Relaxed surfaces of NiAgCd2 (Fm-3m)

Miller indices refer to the conventional cell with roughly a = 6.4 Å. A slab's termination, or an adsorbate's site, needn't be the most stable one. Unless it was free, the lattice is the bulk crystal's, which may come from another functional.

A (110) slab (4 Ag, 8 Cd and 4 Ni atoms), relaxed in RPBE:
16
Lattice="4.6744 0 0 0 6.6107 0 0 0 21.4117" pbc="T T F"
Ag 0 3.305 6.906
Cd 2.337 1.573 7.057
Cd 2.337 5.037 7.057
Ni 0 0 7.43
Cd 0 1.756 9.437
Cd 0 4.855 9.437
Ag 2.337 0 9.556
Ni 2.337 3.305 9.827
Ni 0 0 11.584
Ag 0 3.305 11.855
Cd 2.337 1.55 11.975
Cd 2.337 5.061 11.975
Ni 2.337 3.305 13.982
Cd 0 1.732 14.355
Cd 0 4.879 14.355
Ag 2.337 0 14.506

A (110) slab with CO added as an adsorbate (8 Ag, 1 C, 16 Cd, 8 Ni and 1 O atoms), relaxed in RPBE with the first 16 atoms held:
34
Lattice="4.6744 6.6107 0 -4.6744 6.6107 0 0 0 21.4117" pbc="T T F"
Ag 0 3.305 5.656
Ag 0 9.916 5.656
Cd -2.337 5.037 5.807
Cd 2.337 5.037 5.807
Cd -2.337 8.184 5.807
Cd 2.337 8.184 5.807
Ni 0 0 6.18
Ni 0 6.611 6.18
Cd 0 1.756 8.187
Cd 0 4.855 8.187
Cd 0 8.366 8.187
Cd 0 11.466 8.187
Ag -2.337 6.611 8.306
Ag 2.337 6.611 8.306
Ni -2.337 3.305 8.577
Ni 2.337 3.305 8.577
Ni -4.599 6.61 10.352
Ni 0.075 6.611 10.352
Ag 0.108 3.305 10.596
Ag 0.056 9.916 10.589
Cd -2.257 5.001 10.74
Cd 2.415 5.093 10.695
Cd -2.259 8.129 10.695
Cd 2.418 8.221 10.74
Ni -2.228 9.916 12.67
Cd 0.172 1.688 13.017
Ni -2.22 3.305 13.017
Cd 0.172 4.923 13.017
Cd 0.039 8.298 13.009
Cd 0.039 11.534 13.009
Ag -2.232 6.547 13.22
Ag 2.443 6.674 13.22
C -2.235 3.305 14.78
O -2.244 3.305 15.944

A (110) slab (8 Ag, 16 Cd and 8 Ni atoms), relaxed in RPBE with the first 16 atoms held:
32
Lattice="4.6744 6.6107 0 -4.6744 6.6107 0 0 0 21.4117" pbc="T T F"
Ag 0 3.305 5.656
Ag 0 9.916 5.656
Cd -2.337 5.037 5.807
Cd 2.337 5.037 5.807
Cd -2.337 8.184 5.807
Cd 2.337 8.184 5.807
Ni 0 0 6.18
Ni 0 6.611 6.18
Cd 0 1.756 8.187
Cd 0 4.855 8.187
Cd 0 8.366 8.187
Cd 0 11.466 8.187
Ag -2.337 6.611 8.306
Ag 2.337 6.611 8.306
Ni -2.337 3.305 8.577
Ni 2.337 3.305 8.577
Ni -4.639 6.61 10.343
Ni 0.035 6.611 10.343
Ag 0.046 3.305 10.601
Ag 0.027 9.916 10.599
Cd -2.3 5.051 10.712
Cd 2.374 5.071 10.72
Cd -2.301 8.15 10.72
Cd 2.374 8.171 10.712
Ni -2.294 3.305 12.74
Ni -2.293 9.916 12.721
Cd 0.06 1.735 13.101
Cd 0.06 4.875 13.101
Cd 0.029 8.345 13.099
Cd 0.029 11.487 13.099
Ag -2.293 6.569 13.242
Ag 2.382 6.652 13.242
